Relaxed structures from a DFT study of Zr(N(CH3)2)3 adsorbed on Si-terminated ZrSi2(021) (axes c < a < b)

They can include metastable forms and reference structures, such as a clean host or a free molecule. Learned potentials proposed many of the starting structures, and made any amorphous part.

A slab (C6H18N3Si60Zr31), relaxed in rev-vdW-DF2 with the first 50 atoms held:
118
Lattice="12.395 0 0 -1.3933 12.3164 0 0 0 27.5" pbc="T T F"
Si 7.082 2.377 6
Si 4.324 4.841 6
Si 1.566 7.304 6
Si 11.204 9.767 6
Si 8.446 12.23 6
Si 2.045 2.289 6.352
Si 11.682 4.753 6.352
Si 8.925 7.216 6.352
Si 6.167 9.679 6.352
Si 3.409 12.143 6.352
Zr 0.223 0.25 7.045
Zr 9.861 2.713 7.045
Zr 7.103 5.177 7.045
Zr 4.345 7.64 7.045
Zr 1.588 10.103 7.045
Zr 7.454 0.019 7.301
Zr 4.696 2.482 7.301
Zr 1.939 4.946 7.301
Zr -0.819 7.409 7.301
Zr 8.818 9.872 7.301
Si 2.875 0.443 7.993
Si 0.117 2.906 7.993
Si 9.754 5.369 7.993
Si 6.997 7.833 7.993
Si 4.239 10.296 7.993
Si 10.233 0.355 8.345
Si 7.476 2.818 8.345
Si 4.718 5.282 8.345
Si 1.96 7.745 8.345
Si -0.797 10.208 8.345
Si 5.992 1.158 9.291
Si 3.235 3.621 9.291
Si 0.477 6.085 9.291
Si 10.114 8.548 9.291
Si 7.357 11.011 9.291
Si 0.956 1.07 9.642
Si 10.593 3.533 9.642
Si 7.835 5.997 9.642
Si 5.078 8.46 9.642
Si 2.32 10.923 9.642
Zr 8.771 1.494 10.335
Zr 6.014 3.957 10.335
Zr 3.256 6.421 10.335
Zr 0.499 8.884 10.335
Zr 10.136 11.347 10.335
Zr 3.607 1.263 10.591
Zr 0.849 3.726 10.591
Zr 10.487 6.189 10.591
Zr 7.729 8.653 10.591
Zr 4.971 11.116 10.591
Si 5.917 6.629 11.235
Si 11.428 1.693 11.277
Si 8.677 4.154 11.268
Si 3.15 9.085 11.265
Si 0.397 11.552 11.271
Si 3.636 4.066 11.648
Si 0.872 6.527 11.643
Si 6.419 1.625 11.675
Si 10.525 9.021 11.669
Si 7.769 11.473 11.682
Si 4.934 0.013 12.576
Si 2.175 2.436 12.601
Si 11.819 4.896 12.594
Si 9.087 7.362 12.576
Si 6.302 9.829 12.57
Si 9.463 2.267 13.024
Si 6.727 4.734 13.032
Si 4.031 7.226 13.006
Si 10.82 12.125 13.02
Si 1.179 9.71 13.06
Zr 2.141 5.147 13.642
Zr -0.648 7.609 13.637
Zr 7.631 0.201 13.689
Zr 4.876 2.691 13.654
Zr 8.971 10.058 13.682
Zr 6.709 7.437 13.753
Zr 3.892 9.971 13.754
Zr 2.516 0.057 13.853
Zr -0.236 2.509 13.872
Zr 9.406 4.973 13.851
Si 10.372 0.513 14.547
Si 7.629 2.978 14.538
Si 4.855 5.465 14.543
Si 2.108 7.873 14.542
Si -0.682 10.386 14.543
Si 5.092 0.174 14.908
Si 2.349 2.635 14.938
Si -0.407 5.089 14.922
Si 9.236 7.535 14.912
Si 6.304 9.828 15.104
Zr 4.63 7.739 16.165
N 2.323 7.912 16.423
H 2.382 10.042 16.489
H 2.043 5.835 16.795
N 6.057 9.498 16.944
C 1.936 9.199 17.041
H 0.839 9.332 17.014
H 0.608 6.851 17.121
H 6.298 5.433 17.175
C 1.71 6.806 17.189
H 7.707 8.184 17.174
H 4.495 10.918 17.161
C 7.234 9.028 17.695
C 5.374 10.554 17.711
H 7.983 9.836 17.791
H 6.047 11.415 17.877
N 4.935 6.83 18.005
C 5.88 5.729 18.149
H 2.266 9.235 18.094
H 2.007 6.876 18.246
H 5.388 4.838 18.588
H 6.932 8.698 18.702
H 5.059 10.169 18.696
H 6.725 6.007 18.812
H 3.765 8.117 19.211
C 4.441 7.252 19.299
H 3.883 6.439 19.808
H 5.268 7.545 19.98

A slab (C6H18N3Si60Zr31), relaxed in rev-vdW-DF2 with the first 50 atoms held:
118
Lattice="12.395 0 0 -1.3933 12.3164 0 0 0 27.5" pbc="T T F"
Si 7.082 2.377 6
Si 4.324 4.841 6
Si 1.566 7.304 6
Si 11.204 9.767 6
Si 8.446 12.23 6
Si 2.045 2.289 6.352
Si 11.682 4.753 6.352
Si 8.925 7.216 6.352
Si 6.167 9.679 6.352
Si 3.409 12.143 6.352
Zr 0.223 0.25 7.045
Zr 9.861 2.713 7.045
Zr 7.103 5.177 7.045
Zr 4.345 7.64 7.045
Zr 1.588 10.103 7.045
Zr 7.454 0.019 7.301
Zr 4.696 2.482 7.301
Zr 1.939 4.946 7.301
Zr -0.819 7.409 7.301
Zr 8.818 9.872 7.301
Si 2.875 0.443 7.993
Si 0.117 2.906 7.993
Si 9.754 5.369 7.993
Si 6.997 7.833 7.993
Si 4.239 10.296 7.993
Si 10.233 0.355 8.345
Si 7.476 2.818 8.345
Si 4.718 5.282 8.345
Si 1.96 7.745 8.345
Si -0.797 10.208 8.345
Si 5.992 1.158 9.291
Si 3.235 3.621 9.291
Si 0.477 6.085 9.291
Si 10.114 8.548 9.291
Si 7.357 11.011 9.291
Si 0.956 1.07 9.642
Si 10.593 3.533 9.642
Si 7.835 5.997 9.642
Si 5.078 8.46 9.642
Si 2.32 10.923 9.642
Zr 8.771 1.494 10.335
Zr 6.014 3.957 10.335
Zr 3.256 6.421 10.335
Zr 0.499 8.884 10.335
Zr 10.136 11.347 10.335
Zr 3.607 1.263 10.591
Zr 0.849 3.726 10.591
Zr 10.487 6.189 10.591
Zr 7.729 8.653 10.591
Zr 4.971 11.116 10.591
Si 11.437 1.698 11.235
Si 8.668 4.163 11.268
Si 5.913 6.619 11.277
Si 3.161 9.083 11.271
Si 0.4 11.541 11.265
Si 10.509 8.99 11.643
Si 7.753 11.46 11.648
Si 6.409 1.635 11.675
Si 3.648 4.083 11.682
Si 0.901 6.546 11.669
Si 2.178 2.44 12.57
Si 11.809 4.931 12.575
Si 9.052 7.368 12.594
Si 6.298 9.825 12.601
Si 3.58 12.294 12.576
Si 9.462 2.29 13.032
Si 6.704 4.732 13.024
Si 3.952 7.188 13.02
Si 10.849 12.207 13.008
Si 1.243 9.653 13.06
Zr -0.639 7.601 13.637
Zr 8.995 10.096 13.642
Zr 7.641 0.221 13.653
Zr 4.857 2.679 13.689
Zr 2.106 5.118 13.682
Zr 2.592 0.062 13.753
Zr -0.245 2.576 13.753
Zr 9.399 4.979 13.851
Zr 6.642 7.438 13.872
Zr 3.896 9.896 13.853
Si 10.398 0.513 14.544
Si 7.617 2.989 14.538
Si 4.86 5.438 14.547
Si 2.124 7.88 14.543
Si -0.686 10.368 14.54
Si 5.116 0.153 14.908
Si -0.43 5.098 14.912
Si 9.224 7.558 14.922
Si 6.476 10.02 14.938
Si 2.177 2.444 15.103
Zr 0.289 0.546 16.163
N -0.667 10.591 16.42
H 1.441 10.902 16.484
H 9.699 10.072 16.797
N 1.876 2.164 16.944
H 0.92 9.284 17.002
C 0.658 10.357 17.035
H 10.875 8.765 17.124
H 3.473 0.784 17.164
H 10.155 1.908 17.188
H 0.372 3.643 17.172
C 10.702 9.855 17.19
C 3.009 1.617 17.71
C 1.271 3.281 17.691
H 1.982 4.123 17.777
H 3.785 2.39 17.866
N 11.738 0.752 17.997
H 0.655 10.685 18.089
C 10.522 1.541 18.158
H 10.74 10.16 18.246
H 9.714 0.937 18.617
H 2.67 1.265 18.699
H 0.985 2.949 18.702
H 10.696 2.42 18.812
H -0.601 12.082 19.184
C 12.24 0.319 19.285
H 10.123 11.972 19.803
H 0.032 1.177 19.964

A slab (C6H18N3Si60Zr31), relaxed in rev-vdW-DF2 with the first 50 atoms held:
118
Lattice="12.395 0 0 -1.3933 12.3164 0 0 0 27.5" pbc="T T F"
Si 7.082 2.377 6
Si 4.324 4.841 6
Si 1.566 7.304 6
Si 11.204 9.767 6
Si 8.446 12.23 6
Si 2.045 2.289 6.352
Si 11.682 4.753 6.352
Si 8.925 7.216 6.352
Si 6.167 9.679 6.352
Si 3.409 12.143 6.352
Zr 0.223 0.25 7.045
Zr 9.861 2.713 7.045
Zr 7.103 5.177 7.045
Zr 4.345 7.64 7.045
Zr 1.588 10.103 7.045
Zr 7.454 0.019 7.301
Zr 4.696 2.482 7.301
Zr 1.939 4.946 7.301
Zr -0.819 7.409 7.301
Zr 8.818 9.872 7.301
Si 2.875 0.443 7.993
Si 0.117 2.906 7.993
Si 9.754 5.369 7.993
Si 6.997 7.833 7.993
Si 4.239 10.296 7.993
Si 10.233 0.355 8.345
Si 7.476 2.818 8.345
Si 4.718 5.282 8.345
Si 1.96 7.745 8.345
Si -0.797 10.208 8.345
Si 5.992 1.158 9.291
Si 3.235 3.621 9.291
Si 0.477 6.085 9.291
Si 10.114 8.548 9.291
Si 7.357 11.011 9.291
Si 0.956 1.07 9.642
Si 10.593 3.533 9.642
Si 7.835 5.997 9.642
Si 5.078 8.46 9.642
Si 2.32 10.923 9.642
Zr 8.771 1.494 10.335
Zr 6.014 3.957 10.335
Zr 3.256 6.421 10.335
Zr 0.499 8.884 10.335
Zr 10.136 11.347 10.335
Zr 3.607 1.263 10.591
Zr 0.849 3.726 10.591
Zr 10.487 6.189 10.591
Zr 7.729 8.653 10.591
Zr 4.971 11.116 10.591
Si 11.425 1.701 11.281
Si 8.671 4.169 11.264
Si 5.916 6.62 11.27
Si 3.165 9.084 11.268
Si 0.403 11.56 11.313
Si 6.375 1.609 11.647
Si 0.895 6.538 11.637
Si 10.504 8.987 11.64
Si 7.75 11.45 11.634
Si 3.641 4.069 11.656
Si 2.171 2.398 12.566
Si 11.815 4.902 12.569
Si 9.049 7.349 12.585
Si 6.298 9.82 12.586
Si 3.501 12.286 12.608
Si 9.452 2.327 13.028
Si 6.708 4.742 13.011
Si 3.969 7.206 13.005
Si 1.247 9.654 13.009
Si 10.912 12.145 13.061
Zr 7.608 0.22 13.591
Zr 2.12 5.165 13.616
Zr -0.631 7.567 13.591
Zr 8.99 10.069 13.644
Zr 4.863 2.681 13.659
Zr -0.217 2.555 13.792
Zr 9.408 4.981 13.85
Zr 6.657 7.439 13.862
Zr 3.907 9.904 13.857
Zr 2.549 0.053 14.09
Si -0.736 10.159 14.402
Si 10.255 0.49 14.498
Si 7.6 3.002 14.544
Si 4.875 5.46 14.539
Si 2.137 7.892 14.529
Si 5.193 0.177 14.928
Si 2.32 2.71 14.874
Si -0.405 5.11 14.896
Si 9.243 7.555 14.916
Si 6.469 10.011 14.918
Zr -1.305 11.932 16.183
H 1.377 10.104 16.32
N 10.442 0.745 16.361
H 11.6 2.547 16.352
N 0.873 12.182 16.501
H 9.851 2.799 16.589
C 10.693 2.121 16.825
H 7.842 11.408 16.92
H 8.413 0.679 17.03
C 1.505 10.944 17.016
H 10.753 8.645 17.087
C 9.37 0.147 17.187
H 2.592 11.101 17.152
H 2.007 1.839 17.293
H 3.667 1.212 17.393
C 2.6 0.926 17.467
N 10.758 10.64 17.718
H 10.859 2.129 17.918
C 10.689 9.228 18.016
H 1.071 10.65 17.991
H 9.64 0.217 18.253
H 2.416 0.584 18.504
H 9.74 8.966 18.524
H 12.244 0.233 18.658
H -0.875 8.918 18.681
C 10.749 11.469 18.911
H 9.805 11.374 19.484
H -0.806 11.228 19.592

A slab (C6H18N3Si60Zr31), relaxed in rev-vdW-DF2 with the first 50 atoms held:
118
Lattice="12.395 0 0 -1.3933 12.3164 0 0 0 27.5" pbc="T T F"
Si 7.082 2.377 6
Si 4.324 4.841 6
Si 1.566 7.304 6
Si 11.204 9.767 6
Si 8.446 12.23 6
Si 2.045 2.289 6.352
Si 11.682 4.753 6.352
Si 8.925 7.216 6.352
Si 6.167 9.679 6.352
Si 3.409 12.143 6.352
Zr 0.223 0.25 7.045
Zr 9.861 2.713 7.045
Zr 7.103 5.177 7.045
Zr 4.345 7.64 7.045
Zr 1.588 10.103 7.045
Zr 7.454 0.019 7.301
Zr 4.696 2.482 7.301
Zr 1.939 4.946 7.301
Zr -0.819 7.409 7.301
Zr 8.818 9.872 7.301
Si 2.875 0.443 7.993
Si 0.117 2.906 7.993
Si 9.754 5.369 7.993
Si 6.997 7.833 7.993
Si 4.239 10.296 7.993
Si 10.233 0.355 8.345
Si 7.476 2.818 8.345
Si 4.718 5.282 8.345
Si 1.96 7.745 8.345
Si -0.797 10.208 8.345
Si 5.992 1.158 9.291
Si 3.235 3.621 9.291
Si 0.477 6.085 9.291
Si 10.114 8.548 9.291
Si 7.357 11.011 9.291
Si 0.956 1.07 9.642
Si 10.593 3.533 9.642
Si 7.835 5.997 9.642
Si 5.078 8.46 9.642
Si 2.32 10.923 9.642
Zr 8.771 1.494 10.335
Zr 6.014 3.957 10.335
Zr 3.256 6.421 10.335
Zr 0.499 8.884 10.335
Zr 10.136 11.347 10.335
Zr 3.607 1.263 10.591
Zr 0.849 3.726 10.591
Zr 10.487 6.189 10.591
Zr 7.729 8.653 10.591
Zr 4.971 11.116 10.591
Si 11.429 1.7 11.271
Si 8.673 4.159 11.269
Si 5.92 6.621 11.271
Si 3.174 9.088 11.295
Si 0.401 11.565 11.295
Si 3.636 4.07 11.647
Si 0.875 6.536 11.633
Si 10.517 8.994 11.633
Si 7.757 11.46 11.647
Si 6.384 1.597 11.656
Si 2.172 2.416 12.602
Si 11.814 4.906 12.591
Si 9.062 7.364 12.591
Si 6.278 9.819 12.603
Si 3.495 12.239 12.577
Si 9.469 2.282 13.009
Si 6.718 4.739 13.009
Si 1.248 9.722 12.983
Si 3.975 7.222 13.052
Si 10.851 12.152 13.051
Zr 7.638 0.206 13.629
Zr 4.861 2.687 13.629
Zr 2.115 5.155 13.611
Zr -0.637 7.612 13.62
Zr 9.006 10.071 13.611
Zr -0.24 2.534 13.861
Zr 9.406 4.98 13.863
Zr 6.667 7.436 13.861
Zr 2.518 0.089 14.084
Zr 3.926 9.903 14.085
Si 1.987 7.868 14.424
Si -0.677 10.249 14.421
Si 10.368 0.539 14.533
Si 7.629 2.991 14.541
Si 4.886 5.436 14.533
Si 5.169 0.238 14.863
Si 2.333 2.729 14.918
Si -0.409 5.095 14.928
Si 9.233 7.558 14.928
Si 6.571 10.016 14.919
Zr 1.484 9.988 16.271
H 3.51 7.512 16.458
N 3.683 9.651 16.54
H -1.199 11.691 16.468
N 0.902 12.135 16.538
H 0.596 1.023 17.004
H -0.745 7.455 16.979
H 5.091 8.117 17.008
C 3.999 8.297 17.05
C -0.479 12.28 17.053
H 4.173 0.647 17.152
H 4.251 11.618 17.168
C 3.117 0.636 17.447
H 2.773 1.69 17.434
H 5.48 10.373 17.427
C 4.389 10.567 17.451
N 0.543 8.931 17.721
C -0.404 7.861 17.94
H 3.68 8.186 18.105
H -0.545 11.957 18.111
H 3.038 0.282 18.495
H 0.052 7.034 18.521
H 11.104 8.218 18.501
H 4.058 10.429 18.501
H 1.775 10.331 18.749
C 1.049 9.51 18.956
H 1.589 8.769 19.577
H 0.243 9.96 19.569
